Relaxed structures from a DFT study of the etch step (*N)2(*NH)SiF + H2O(g) → (*N)2SiF(OH)···*NH2 (H2O adding across the Si-N back bond (to *NH); biaxially strained by -2%) on β-Si3N4(0001) with 6.0 NH2 and 6.0 NH per nm²

They can include metastable forms, forms that only their symmetry keeps from distorting, and reference structures, such as a clean host or a free molecule. Many lattices were held, and may come from another functional. Learned potentials proposed many of the starting structures, and made any amorphous part.

A slab (1 F, 43 H, 68 N and 45 Si atoms), relaxed in r2SCAN+rVV10 with the first 60 atoms held:
157
Lattice="12.895 0 0 -6.4475 11.1674 0 0 0 22.5" pbc="T T F"
H 10.689 0.957 6
H 6.722 1.333 6
H 1.932 1.432 6
H 4.241 4.679 6
H 0.274 5.056 6
H 8.379 5.155 6
H -2.206 8.402 6
H 6.722 8.778 6
H 1.932 8.877 6
H 4.455 1.829 6.36
H -0.644 2.672 6.36
H 9.083 2.945 6.359
H -1.992 5.551 6.36
H 5.803 6.394 6.36
H 2.636 6.667 6.359
H 4.455 9.273 6.36
H -0.644 10.117 6.36
H -3.812 10.39 6.359
N 8.597 0 7.197
Si 10.277 0.208 7.197
Si 7.576 1.351 7.197
Si 1.489 2.163 7.197
N -0.199 2.344 7.197
N 4.517 2.378 7.197
N 8.577 2.723 7.197
N 2.149 3.722 7.197
Si 3.829 3.931 7.197
Si 1.129 5.074 7.197
Si 7.937 5.886 7.197
N -1.931 6.1 7.197
N 6.248 6.067 7.197
N 2.13 6.446 7.197
N -4.298 7.445 7.197
Si -2.618 7.653 7.197
Si 7.576 8.796 7.197
Si 1.489 9.608 7.197
N -0.199 9.789 7.197
N 4.517 9.822 7.197
N -4.318 10.168 7.197
N 4.298 0 8.649
N 10.765 1 8.649
N 1.931 1.345 8.649
N 6.647 1.378 8.649
Si 4.958 1.559 8.649
Si -1.129 2.372 8.649
Si 9.066 3.514 8.649
N -2.149 3.723 8.649
N 4.318 4.722 8.649
N 0.199 5.101 8.649
N 8.378 5.067 8.649
Si -1.489 5.282 8.649
Si 5.319 6.094 8.649
Si 2.618 7.237 8.649
N 4.298 7.445 8.649
N -2.13 8.444 8.649
N 1.931 8.79 8.649
N 6.647 8.823 8.649
Si 4.958 9.004 8.649
Si -1.129 9.816 8.649
Si -3.829 10.959 8.649
N 8.597 0.001 10.14
Si 10.292 0.207 10.117
Si 7.57 1.364 10.117
Si 1.484 2.159 10.103
N -0.221 2.338 10.108
N 4.532 2.363 10.106
N 8.586 2.745 10.107
N 2.148 3.728 10.133
Si 3.843 3.933 10.116
Si 1.121 5.091 10.116
Si 7.93 5.873 10.117
N -1.915 6.083 10.106
N 6.226 6.058 10.106
N 2.135 6.47 10.106
N -4.298 7.443 10.136
Si -2.604 7.652 10.117
Si 7.568 8.804 10.117
Si 1.481 9.597 10.117
N -0.222 9.786 10.106
N 4.532 9.806 10.105
N -4.315 10.189 10.105
N 10.768 0.972 11.588
N 1.928 1.367 11.563
N 6.667 1.393 11.585
Si 4.968 1.567 11.575
Si -1.122 2.351 11.584
Si 9.055 3.52 11.58
N 4.318 4.695 11.588
N 0.219 5.115 11.585
N 8.36 5.08 11.586
Si -1.48 5.295 11.581
Si 5.323 6.078 11.58
Si 2.603 7.244 11.579
N -2.134 8.423 11.584
N 1.908 8.804 11.585
N 6.666 8.825 11.582
Si 4.97 9.012 11.576
Si -1.128 9.801 11.578
Si -3.847 10.96 11.577
N 4.296 0 11.67
N -2.143 3.72 11.678
N 4.298 7.442 11.667
Si 1.52 2.167 13.017
N -0.158 2.329 13
N 4.491 2.403 12.983
N 8.566 2.696 12.987
N -1.952 6.134 12.984
N 6.276 6.063 12.99
N 2.115 6.425 12.988
N -0.17 9.792 12.983
N 4.496 9.843 12.983
N -4.364 10.159 12.978
Si 10.285 0.236 13.076
Si 7.546 1.343 13.072
Si 3.837 3.967 13.078
Si 1.093 5.075 13.074
Si 7.962 5.868 13.074
Si -2.617 7.697 13.077
Si 7.537 8.795 13.077
Si 1.512 9.586 13.075
N 2.147 3.73 13.236
N 8.591 7.452 13.247
N 8.595 0.001 13.252
H 4.236 1.756 13.72
H 9.326 2.673 13.668
H -0.51 3.013 13.672
H -2.344 5.488 13.669
H 2.87 6.407 13.674
H 5.922 6.742 13.665
H 4.119 9.195 13.673
H -0.551 10.429 13.68
H -3.721 10.285 13.754
F 2.011 1.348 14.313
N 10.71 1.126 14.497
N 6.563 1.281 14.5
N 4.253 4.844 14.505
N 0.112 4.974 14.491
N 8.527 5.056 14.494
N -2.181 8.572 14.502
N 6.552 8.703 14.497
N 2.065 8.776 14.499
H 11.689 1.276 14.692
H 6 2.091 14.719
H 8.193 4.122 14.678
H 5.226 5.042 14.687
H -0.531 5.724 14.697
H 1.725 7.845 14.69
H -1.202 8.709 14.703
H 5.952 9.493 14.691
H 10.213 0.819 15.323
H 7.083 0.976 15.313
H 3.767 4.526 15.333
H 0.608 4.659 15.314
H 8.498 5.634 15.324
H -2.694 8.286 15.326
H 7.09 8.454 15.319
H 2.054 9.357 15.327

A slab (1 F, 43 H, 68 N and 45 Si atoms), relaxed in r2SCAN+rVV10 with the first 60 atoms held:
157
Lattice="12.895 0 0 -6.4475 11.1674 0 0 0 25" pbc="T T F"
H 10.689 0.957 6
H 6.722 1.333 6
H 1.932 1.432 6
H 4.241 4.679 6
H 0.274 5.056 6
H 8.379 5.155 6
H -2.206 8.402 6
H 6.722 8.778 6
H 1.932 8.877 6
H 4.455 1.829 6.36
H -0.644 2.672 6.36
H 9.083 2.945 6.359
H -1.992 5.551 6.36
H 5.803 6.394 6.36
H 2.636 6.667 6.359
H 4.455 9.273 6.36
H -0.644 10.117 6.36
H -3.812 10.39 6.359
N 8.597 0 7.197
Si 10.277 0.208 7.197
Si 7.576 1.351 7.197
Si 1.489 2.163 7.197
N -0.199 2.344 7.197
N 4.517 2.378 7.197
N 8.577 2.723 7.197
N 2.149 3.722 7.197
Si 3.829 3.931 7.197
Si 1.129 5.074 7.197
Si 7.937 5.886 7.197
N -1.931 6.1 7.197
N 6.248 6.067 7.197
N 2.13 6.446 7.197
N -4.298 7.445 7.197
Si -2.618 7.653 7.197
Si 7.576 8.796 7.197
Si 1.489 9.608 7.197
N -0.199 9.789 7.197
N 4.517 9.822 7.197
N -4.318 10.168 7.197
N 4.298 0 8.649
N 10.765 1 8.649
N 1.931 1.345 8.649
N 6.647 1.378 8.649
Si 4.958 1.559 8.649
Si -1.129 2.372 8.649
Si 9.066 3.514 8.649
N -2.149 3.723 8.649
N 4.318 4.722 8.649
N 0.199 5.101 8.649
N 8.378 5.067 8.649
Si -1.489 5.282 8.649
Si 5.319 6.094 8.649
Si 2.618 7.237 8.649
N 4.298 7.445 8.649
N -2.13 8.444 8.649
N 1.931 8.79 8.649
N 6.647 8.823 8.649
Si 4.958 9.004 8.649
Si -1.129 9.816 8.649
Si -3.829 10.959 8.649
N 8.597 0.001 10.139
Si 10.291 0.208 10.117
Si 7.57 1.364 10.116
Si 1.484 2.158 10.103
N -0.221 2.338 10.108
N 4.532 2.362 10.106
N 8.587 2.744 10.107
N 2.149 3.728 10.133
Si 3.844 3.932 10.116
Si 1.121 5.09 10.116
Si 7.93 5.873 10.116
N -1.915 6.083 10.106
N 6.226 6.058 10.106
N 2.135 6.469 10.106
N -4.298 7.443 10.135
Si -2.605 7.652 10.117
Si 7.569 8.804 10.116
Si 1.481 9.598 10.116
N -0.222 9.786 10.106
N 4.532 9.806 10.105
N -4.314 10.188 10.105
N 10.767 0.973 11.588
N 1.928 1.367 11.563
N 6.666 1.391 11.585
Si 4.967 1.566 11.575
Si -1.122 2.351 11.585
Si 9.056 3.519 11.58
N 4.318 4.695 11.587
N 0.22 5.115 11.585
N 8.36 5.079 11.585
Si -1.48 5.295 11.581
Si 5.323 6.079 11.579
Si 2.603 7.244 11.578
N -2.134 8.422 11.583
N 1.908 8.804 11.585
N 6.667 8.824 11.581
Si 4.97 9.012 11.576
Si -1.128 9.8 11.578
Si -3.847 10.96 11.577
N -2.142 3.72 11.68
N 4.298 7.443 11.667
N -2.151 11.166 11.671
Si 1.52 2.167 13.017
N -0.159 2.328 13
N 4.489 2.401 12.982
N 8.566 2.695 12.986
N -1.951 6.133 12.984
N 6.277 6.067 12.989
N 2.116 6.424 12.987
N -0.17 9.79 12.984
N 4.499 9.845 12.982
N -4.364 10.159 12.978
Si 10.284 0.236 13.076
Si 7.546 1.342 13.071
Si 3.837 3.966 13.077
Si 1.094 5.075 13.073
Si 7.962 5.867 13.072
Si -2.616 7.696 13.077
Si 7.537 8.795 13.076
Si 1.512 9.585 13.075
N 8.595 0 13.25
N 2.147 3.73 13.234
N 8.591 7.451 13.245
H 4.238 1.755 13.721
H 9.326 2.671 13.666
H -0.509 3.012 13.672
H -2.347 5.488 13.668
H 2.871 6.407 13.672
H 5.923 6.745 13.664
H 4.123 9.196 13.673
H -0.552 10.427 13.68
H -3.719 10.281 13.752
F 2.012 1.349 14.312
N 10.706 1.126 14.497
N 6.564 1.282 14.5
N 4.255 4.843 14.504
N 0.114 4.975 14.492
N 8.527 5.056 14.493
N -2.184 8.571 14.503
N 6.553 8.7 14.497
N 2.067 8.776 14.499
H 11.683 1.277 14.698
H 6.006 2.094 14.723
H 8.197 4.119 14.674
H 5.227 5.043 14.686
H -0.534 5.722 14.695
H 1.725 7.846 14.692
H -1.205 8.706 14.711
H 5.954 9.49 14.695
H 10.202 0.823 15.322
H 7.078 0.966 15.313
H 3.769 4.528 15.333
H 0.614 4.669 15.316
H 8.49 5.631 15.324
H -2.701 8.282 15.323
H 7.091 8.448 15.317
H 2.057 9.358 15.327

A slab (1 F, 45 H, 68 N, 1 O and 45 Si atoms), relaxed in r2SCAN+rVV10 with the first 60 atoms held:
160
Lattice="12.895 0 0 -6.4475 11.1674 0 0 0 25" pbc="T T F"
H 10.689 0.957 6
H 6.722 1.333 6
H 1.932 1.432 6
H 4.241 4.679 6
H 0.274 5.056 6
H 8.379 5.155 6
H -2.206 8.402 6
H 6.722 8.778 6
H 1.932 8.877 6
H 4.455 1.829 6.36
H -0.644 2.672 6.36
H 9.083 2.945 6.359
H -1.992 5.551 6.36
H 5.803 6.394 6.36
H 2.636 6.667 6.359
H 4.455 9.273 6.36
H -0.644 10.117 6.36
H -3.812 10.39 6.359
N 8.597 0 7.197
Si 10.277 0.208 7.197
Si 7.576 1.351 7.197
Si 1.489 2.163 7.197
N -0.199 2.344 7.197
N 4.517 2.378 7.197
N 8.577 2.723 7.197
N 2.149 3.722 7.197
Si 3.829 3.931 7.197
Si 1.129 5.074 7.197
Si 7.937 5.886 7.197
N -1.931 6.1 7.197
N 6.248 6.067 7.197
N 2.13 6.446 7.197
N -4.298 7.445 7.197
Si -2.618 7.653 7.197
Si 7.576 8.796 7.197
Si 1.489 9.608 7.197
N -0.199 9.789 7.197
N 4.517 9.822 7.197
N -4.318 10.168 7.197
N 4.298 0 8.649
N 10.765 1 8.649
N 1.931 1.345 8.649
N 6.647 1.378 8.649
Si 4.958 1.559 8.649
Si -1.129 2.372 8.649
Si 9.066 3.514 8.649
N -2.149 3.723 8.649
N 4.318 4.722 8.649
N 0.199 5.101 8.649
N 8.378 5.067 8.649
Si -1.489 5.282 8.649
Si 5.319 6.094 8.649
Si 2.618 7.237 8.649
N 4.298 7.445 8.649
N -2.13 8.444 8.649
N 1.931 8.79 8.649
N 6.647 8.823 8.649
Si 4.958 9.004 8.649
Si -1.129 9.816 8.649
Si -3.829 10.959 8.649
N 8.599 0.001 10.139
Si 10.293 0.208 10.119
Si 7.57 1.361 10.116
Si 1.483 2.158 10.102
N -0.221 2.34 10.109
N 4.53 2.362 10.107
N 8.586 2.742 10.104
N 2.148 3.727 10.134
Si 3.843 3.933 10.116
Si 1.122 5.091 10.115
Si 7.929 5.875 10.114
N -1.915 6.082 10.106
N 6.225 6.058 10.105
N 2.137 6.47 10.108
N -4.297 7.444 10.13
Si -2.605 7.652 10.116
Si 7.568 8.804 10.117
Si 1.482 9.597 10.118
N -0.221 9.787 10.106
N 4.534 9.807 10.106
N -4.314 10.188 10.106
N 10.768 0.976 11.592
N 1.924 1.362 11.563
N 6.665 1.383 11.583
Si 4.966 1.564 11.575
Si -1.124 2.353 11.584
Si 9.053 3.521 11.571
N 4.315 4.699 11.586
N 0.22 5.113 11.585
N 8.364 5.081 11.579
Si -1.479 5.297 11.582
Si 5.323 6.081 11.58
Si 2.605 7.247 11.58
N -2.133 8.422 11.582
N 1.911 8.805 11.586
N 6.668 8.819 11.58
Si 4.973 9.017 11.581
Si -1.126 9.799 11.58
Si -3.849 10.954 11.581
N -2.145 3.722 11.686
N 4.299 7.447 11.672
N -2.153 11.165 11.677
Si 1.522 2.171 13.009
N -0.16 2.349 13.007
N 4.492 2.406 12.98
N 8.547 2.698 12.973
N -1.947 6.133 12.987
N 6.276 6.057 12.99
N 2.113 6.429 12.991
N -0.167 9.784 12.984
N 4.518 9.861 12.985
N -4.372 10.159 12.986
Si 10.281 0.237 13.085
Si 7.541 1.333 13.07
Si 3.84 3.97 13.078
Si 1.098 5.079 13.072
Si 7.962 5.866 13.066
Si -2.616 7.695 13.075
Si 7.532 8.787 13.081
Si 1.516 9.579 13.082
N 2.149 3.731 13.231
N 8.594 7.446 13.232
N 2.145 11.164 13.248
H -0.447 3.12 13.619
H 4.259 1.763 13.728
H 9.265 2.767 13.686
H -2.343 5.488 13.67
H 2.864 6.421 13.681
H 5.93 6.746 13.662
H 4.208 9.217 13.709
H -3.706 10.253 13.747
H -0.556 10.407 13.689
F 2.02 1.349 14.307
N 6.572 1.285 14.504
N 4.247 4.843 14.507
N 0.11 4.953 14.485
N 8.522 5.048 14.491
N -2.192 8.572 14.5
N 6.555 8.661 14.5
N 2.069 8.781 14.503
N 10.723 1.043 14.55
H 11.472 1.717 14.557
H 6.018 2.095 14.743
H 8.107 4.152 14.701
H 5.213 5.062 14.697
H -0.535 5.697 14.704
H 1.736 7.857 14.731
H -1.218 8.707 14.723
H 6.054 9.489 14.791
H 9.977 1.287 15.185
H 7.062 0.927 15.313
H 3.752 4.537 15.334
H 0.596 4.614 15.306
H 8.518 5.648 15.307
H -2.73 8.314 15.317
H 7.109 8.349 15.29
H 2.167 9.368 15.32
H 0.786 0.421 15.649
H 12.169 0.312 15.755
O 0.089 0.159 16.264

A slab (1 F, 45 H, 68 N, 1 O and 45 Si atoms), relaxed in r2SCAN+rVV10 with the first 60 atoms held:
160
Lattice="12.895 0 0 -6.4475 11.1674 0 0 0 25" pbc="T T F"
H 10.689 0.957 6
H 6.722 1.333 6
H 1.932 1.432 6
H 4.241 4.679 6
H 0.274 5.056 6
H 8.379 5.155 6
H -2.206 8.402 6
H 6.722 8.778 6
H 1.932 8.877 6
H 4.455 1.829 6.36
H -0.644 2.672 6.36
H 9.083 2.945 6.359
H -1.992 5.551 6.36
H 5.803 6.394 6.36
H 2.636 6.667 6.359
H 4.455 9.273 6.36
H -0.644 10.117 6.36
H -3.812 10.39 6.359
N 8.597 0 7.197
Si 10.277 0.208 7.197
Si 7.576 1.351 7.197
Si 1.489 2.163 7.197
N -0.199 2.344 7.197
N 4.517 2.378 7.197
N 8.577 2.723 7.197
N 2.149 3.722 7.197
Si 3.829 3.931 7.197
Si 1.129 5.074 7.197
Si 7.937 5.886 7.197
N -1.931 6.1 7.197
N 6.248 6.067 7.197
N 2.13 6.446 7.197
N -4.298 7.445 7.197
Si -2.618 7.653 7.197
Si 7.576 8.796 7.197
Si 1.489 9.608 7.197
N -0.199 9.789 7.197
N 4.517 9.822 7.197
N -4.318 10.168 7.197
N 4.298 0 8.649
N 10.765 1 8.649
N 1.931 1.345 8.649
N 6.647 1.378 8.649
Si 4.958 1.559 8.649
Si -1.129 2.372 8.649
Si 9.066 3.514 8.649
N -2.149 3.723 8.649
N 4.318 4.722 8.649
N 0.199 5.101 8.649
N 8.378 5.067 8.649
Si -1.489 5.282 8.649
Si 5.319 6.094 8.649
Si 2.618 7.237 8.649
N 4.298 7.445 8.649
N -2.13 8.444 8.649
N 1.931 8.79 8.649
N 6.647 8.823 8.649
Si 4.958 9.004 8.649
Si -1.129 9.816 8.649
Si -3.829 10.959 8.649
Si 10.304 0.199 10.118
Si 7.583 1.341 10.104
N -0.221 2.35 10.093
N 4.545 2.374 10.102
N 8.583 2.734 10.098
N 2.146 3.702 10.139
Si 3.834 3.934 10.114
Si 1.125 5.067 10.113
Si 7.922 5.882 10.111
N -1.899 6.098 10.103
N 6.22 6.059 10.106
N 2.125 6.46 10.101
N -4.296 7.446 10.133
Si -2.603 7.662 10.119
Si 7.576 8.815 10.118
Si 1.479 9.587 10.12
N -0.223 9.789 10.108
N 4.546 9.804 10.108
N -4.305 10.195 10.115
N 2.168 11.153 10.133
Si 1.484 2.127 10.161
Si -1.171 2.39 11.503
N 10.791 0.967 11.602
N 6.697 1.339 11.567
Si 5.008 1.596 11.567
Si 9.027 3.529 11.557
N 10.718 3.748 11.627
N 4.256 4.734 11.572
N 0.227 5.062 11.592
N 8.337 5.082 11.579
Si -1.47 5.307 11.57
Si 5.306 6.075 11.574
Si 2.6 7.225 11.576
N -2.136 8.435 11.587
N 1.896 8.784 11.588
N 6.674 8.816 11.584
Si 4.981 9.002 11.572
Si -1.137 9.826 11.58
Si -3.85 10.976 11.604
N 4.298 0.037 11.675
N 1.834 1.335 11.659
N 4.291 7.446 11.663
N -0.234 2.472 12.972
N 4.743 2.542 12.951
N 8.568 2.685 12.961
N -1.952 6.13 12.974
N 6.258 6.057 12.986
N 2.128 6.379 12.98
N -0.18 9.792 12.99
N 4.516 9.829 12.981
N -4.337 10.117 12.988
Si 10.275 0.197 13.082
Si 7.551 1.331 13.064
Si 3.839 3.962 13.071
Si 1.143 5.006 13.069
Si 7.94 5.858 13.069
Si -2.619 7.694 13.075
Si 7.543 8.776 13.08
Si 1.5 9.57 13.073
N 2.146 11.152 13.228
Si 1.565 1.977 13.316
N 2.151 3.627 13.295
N 8.592 7.428 13.253
H -0.4 3.377 13.449
H -0.786 1.886 13.613
H 4.497 1.894 13.69
H 9.236 2.845 13.706
H -2.345 5.48 13.654
H 2.885 6.377 13.665
H 5.895 6.723 13.668
H 4.139 9.179 13.67
H -3.672 10.226 13.747
H -0.559 10.429 13.689
F 2.929 1.234 14.019
N 10.803 0.964 14.53
N 6.633 1.27 14.529
N 0.106 4.928 14.451
N 4.208 4.874 14.501
N 8.488 5.022 14.493
N -2.177 8.541 14.515
N 6.556 8.681 14.503
N 2.067 8.759 14.486
H -0.528 5.686 14.65
O 0.781 1.365 14.737
H 8.021 4.154 14.717
H 5.177 5.051 14.721
H 1.742 7.826 14.691
H -1.196 8.69 14.7
H 5.96 9.469 14.709
H 6.088 2.066 14.825
H 11.718 0.82 14.946
H 10.14 1.35 15.182
H 7.12 0.84 15.304
H 1.43 0.895 15.266
H 0.515 4.517 15.279
H 3.687 4.565 15.311
H 8.499 5.632 15.302
H -2.661 8.207 15.339
H 7.094 8.416 15.32
H 2.129 9.335 15.314

A slab (1 F, 45 H, 68 N, 1 O and 45 Si atoms), relaxed in r2SCAN+rVV10 with the first 60 atoms held:
160
Lattice="12.895 0 0 -6.4475 11.1674 0 0 0 25" pbc="T T F"
H 10.689 0.957 6
H 6.722 1.333 6
H 1.932 1.432 6
H 4.241 4.679 6
H 0.274 5.056 6
H 8.379 5.155 6
H -2.206 8.402 6
H 6.722 8.778 6
H 1.932 8.877 6
H 4.455 1.829 6.36
H -0.644 2.672 6.36
H 9.083 2.945 6.359
H -1.992 5.551 6.36
H 5.803 6.394 6.36
H 2.636 6.667 6.359
H 4.455 9.273 6.36
H -0.644 10.117 6.36
H -3.812 10.39 6.359
N 8.597 0 7.197
Si 10.277 0.208 7.197
Si 7.576 1.351 7.197
Si 1.489 2.163 7.197
N -0.199 2.344 7.197
N 4.517 2.378 7.197
N 8.577 2.723 7.197
N 2.149 3.722 7.197
Si 3.829 3.931 7.197
Si 1.129 5.074 7.197
Si 7.937 5.886 7.197
N -1.931 6.1 7.197
N 6.248 6.067 7.197
N 2.13 6.446 7.197
N -4.298 7.445 7.197
Si -2.618 7.653 7.197
Si 7.576 8.796 7.197
Si 1.489 9.608 7.197
N -0.199 9.789 7.197
N 4.517 9.822 7.197
N -4.318 10.168 7.197
N 4.298 0 8.649
N 10.765 1 8.649
N 1.931 1.345 8.649
N 6.647 1.378 8.649
Si 4.958 1.559 8.649
Si -1.129 2.372 8.649
Si 9.066 3.514 8.649
N -2.149 3.723 8.649
N 4.318 4.722 8.649
N 0.199 5.101 8.649
N 8.378 5.067 8.649
Si -1.489 5.282 8.649
Si 5.319 6.094 8.649
Si 2.618 7.237 8.649
N 4.298 7.445 8.649
N -2.13 8.444 8.649
N 1.931 8.79 8.649
N 6.647 8.823 8.649
Si 4.958 9.004 8.649
Si -1.129 9.816 8.649
Si -3.829 10.959 8.649
N 8.597 0.001 10.139
Si 10.291 0.207 10.117
Si 7.571 1.364 10.116
Si 1.483 2.159 10.1
N -0.221 2.338 10.108
N 4.531 2.362 10.105
N 8.586 2.745 10.107
N 2.148 3.727 10.133
Si 3.843 3.933 10.117
Si 1.12 5.091 10.118
Si 7.93 5.873 10.117
N -1.914 6.083 10.106
N 6.226 6.059 10.105
N 2.135 6.47 10.107
N -4.298 7.443 10.136
Si -2.605 7.652 10.117
Si 7.568 8.804 10.117
Si 1.482 9.597 10.117
N -0.221 9.786 10.106
N 4.533 9.807 10.105
N -4.313 10.188 10.105
N 10.766 0.973 11.588
N 1.927 1.363 11.559
N 6.667 1.39 11.585
Si 4.968 1.567 11.574
Si -1.126 2.352 11.583
Si 9.054 3.521 11.581
N 4.317 4.696 11.587
N 0.22 5.115 11.588
N 8.361 5.081 11.586
Si -1.479 5.296 11.583
Si 5.323 6.078 11.58
Si 2.604 7.244 11.58
N -2.134 8.424 11.584
N 1.908 8.804 11.586
N 6.667 8.83 11.583
Si 4.97 9.013 11.577
Si -1.126 9.8 11.578
Si -3.844 10.957 11.577
N 4.297 -0.001 11.671
N -2.144 3.722 11.679
N 4.299 7.444 11.667
Si 1.516 2.177 12.996
N -0.161 2.329 12.999
N 4.49 2.406 12.979
N 8.565 2.697 12.986
N -1.949 6.135 12.985
N 6.278 6.066 12.988
N 2.117 6.426 12.99
N -0.17 9.791 12.985
N 4.498 9.846 12.983
N -4.364 10.166 12.985
Si 10.282 0.237 13.076
Si 7.545 1.343 13.071
Si 3.841 3.973 13.083
Si 1.091 5.079 13.082
Si 7.962 5.87 13.073
Si -2.615 7.696 13.077
Si 7.537 8.797 13.078
Si 1.512 9.584 13.076
N 2.148 3.731 13.226
N -4.303 7.455 13.246
N 8.593 0 13.251
H 4.278 1.762 13.732
H 9.324 2.673 13.668
H -0.498 3.027 13.666
H -2.337 5.489 13.674
H 2.872 6.404 13.675
H 5.916 6.733 13.669
H 4.119 9.198 13.672
H -3.695 10.257 13.744
H -0.552 10.429 13.68
F 1.999 1.373 14.326
N 10.703 1.131 14.495
N 6.563 1.288 14.501
N 4.242 4.841 14.511
N 0.126 4.963 14.502
N 8.529 5.06 14.494
N -2.184 8.574 14.504
N 6.553 8.702 14.499
N 2.068 8.778 14.5
H 11.678 1.301 14.69
H 6.028 2.113 14.736
H 8.194 4.126 14.68
H 5.209 5.046 14.713
H -0.523 5.705 14.718
H 1.738 7.845 14.697
H -1.203 8.704 14.706
H 5.95 9.487 14.699
H 10.205 0.83 15.323
H 7.08 0.961 15.308
H 0.637 4.642 15.318
H 3.721 4.551 15.333
H 8.499 5.639 15.323
H -2.69 8.265 15.325
H 7.085 8.438 15.319
H 2.065 9.359 15.328
H 2.13 2.72 15.695
O 2.153 3.381 16.405
H 2.087 2.872 17.217

A slab (1 F, 45 H, 68 N, 1 O and 45 Si atoms), relaxed in r2SCAN+rVV10 with the first 60 atoms held:
160
Lattice="12.895 0 0 -6.4475 11.1674 0 0 0 25" pbc="T T F"
H 10.689 0.957 6
H 6.722 1.333 6
H 1.932 1.432 6
H 4.241 4.679 6
H 0.274 5.056 6
H 8.379 5.155 6
H -2.206 8.402 6
H 6.722 8.778 6
H 1.932 8.877 6
H 4.455 1.829 6.36
H -0.644 2.672 6.36
H 9.083 2.945 6.359
H -1.992 5.551 6.36
H 5.803 6.394 6.36
H 2.636 6.667 6.359
H 4.455 9.273 6.36
H -0.644 10.117 6.36
H -3.812 10.39 6.359
N 8.597 0 7.197
Si 10.277 0.208 7.197
Si 7.576 1.351 7.197
Si 1.489 2.163 7.197
N -0.199 2.344 7.197
N 4.517 2.378 7.197
N 8.577 2.723 7.197
N 2.149 3.722 7.197
Si 3.829 3.931 7.197
Si 1.129 5.074 7.197
Si 7.937 5.886 7.197
N -1.931 6.1 7.197
N 6.248 6.067 7.197
N 2.13 6.446 7.197
N -4.298 7.445 7.197
Si -2.618 7.653 7.197
Si 7.576 8.796 7.197
Si 1.489 9.608 7.197
N -0.199 9.789 7.197
N 4.517 9.822 7.197
N -4.318 10.168 7.197
N 4.298 0 8.649
N 10.765 1 8.649
N 1.931 1.345 8.649
N 6.647 1.378 8.649
Si 4.958 1.559 8.649
Si -1.129 2.372 8.649
Si 9.066 3.514 8.649
N -2.149 3.723 8.649
N 4.318 4.722 8.649
N 0.199 5.101 8.649
N 8.378 5.067 8.649
Si -1.489 5.282 8.649
Si 5.319 6.094 8.649
Si 2.618 7.237 8.649
N 4.298 7.445 8.649
N -2.13 8.444 8.649
N 1.931 8.79 8.649
N 6.647 8.823 8.649
Si 4.958 9.004 8.649
Si -1.129 9.816 8.649
Si -3.829 10.959 8.649
N 8.597 0.002 10.138
Si 10.291 0.208 10.118
Si 7.571 1.365 10.116
Si 1.483 2.16 10.099
N -0.221 2.337 10.109
N 4.531 2.363 10.105
N 8.587 2.745 10.107
N 2.148 3.728 10.133
Si 3.842 3.933 10.116
Si 1.12 5.091 10.119
Si 7.929 5.872 10.117
N -1.914 6.082 10.107
N 6.225 6.058 10.107
N 2.135 6.47 10.106
N -4.298 7.443 10.136
Si -2.604 7.651 10.117
Si 7.568 8.804 10.117
Si 1.482 9.598 10.116
N -0.221 9.786 10.105
N 4.532 9.807 10.105
N -4.314 10.187 10.104
N 10.765 0.973 11.59
N 1.931 1.364 11.556
N 6.667 1.39 11.584
Si 4.968 1.568 11.574
Si -1.124 2.35 11.585
Si 9.056 3.52 11.581
N 4.314 4.697 11.587
N 0.222 5.114 11.589
N 8.36 5.08 11.586
Si -1.476 5.295 11.584
Si 5.321 6.079 11.581
Si 2.602 7.244 11.579
N -2.136 8.425 11.583
N 1.91 8.806 11.585
N 6.666 8.827 11.582
Si 4.969 9.015 11.578
Si -1.126 9.801 11.578
Si -3.843 10.956 11.575
N 4.298 0 11.672
N -2.142 3.72 11.683
N 4.297 7.445 11.67
Si 1.521 2.175 12.994
N -0.157 2.315 13
N 4.49 2.407 12.979
N 8.563 2.698 12.987
N -1.954 6.136 12.982
N 6.275 6.062 12.99
N 2.108 6.428 12.986
N -0.168 9.79 12.984
N 4.503 9.85 12.986
N -4.361 10.161 12.98
Si 10.288 0.241 13.084
Si 7.547 1.341 13.069
Si 3.835 3.971 13.08
Si 1.087 5.079 13.092
Si 7.961 5.868 13.073
Si -2.619 7.697 13.075
Si 7.536 8.797 13.077
Si 1.514 9.585 13.076
N 8.596 0 13.25
N 2.145 3.73 13.234
N 8.589 7.454 13.246
H 4.269 1.764 13.729
H 9.326 2.666 13.663
H -0.516 2.986 13.68
H -2.347 5.491 13.666
H 2.851 6.43 13.683
H 5.918 6.737 13.668
H 4.13 9.201 13.678
H -3.692 10.251 13.739
H -0.551 10.426 13.681
F 2.02 1.345 14.304
N 10.684 1.135 14.505
N 6.563 1.285 14.499
N 4.246 4.842 14.508
N 0.14 4.997 14.509
N 8.529 5.059 14.494
N -2.187 8.576 14.502
N 6.553 8.704 14.5
N 2.065 8.775 14.501
H 6.027 2.11 14.731
H 8.202 4.122 14.677
H 5.211 5.043 14.717
H -0.572 5.669 14.733
H 1.71 7.853 14.705
H -1.205 8.7 14.704
H 5.955 9.493 14.703
H 11.634 1.346 14.774
H 10.121 0.898 15.311
H 7.076 0.956 15.308
H 0.41 4.398 15.278
H 3.71 4.588 15.327
H 8.497 5.636 15.325
H -2.692 8.264 15.322
H 7.088 8.436 15.317
H 2.074 9.363 15.324
H 1.087 1.927 15.767
O 0.427 2.406 16.293
H 0.547 2.094 17.194
